Relaxed crystal structures

SrMg(CO3)2 (R-3), relaxed in r2SCAN+rVV10:
{"group": "R-3", "cell": {"a": 4.903, "c": 16.287}, "sites": [["Sr", "3a", 0, 0, 0], ["Mg", "3b", 0, 0, 0.5], ["C", "6c", 0, 0, 0.2399], ["O", "18f", 0.0462, 0.4408, 0.9082]]}

Sn(CO3)2 (Pa-3), relaxed in r2SCAN+rVV10:
{"group": "Pa-3", "cell": {"a": 7.501}, "sites": [["Sn", "4a", 0, 0, 0], ["C", "8c", 0.3169, 0.3169, 0.3169], ["O", "24d", 0.3181, 0.4366, 0.1957]]}
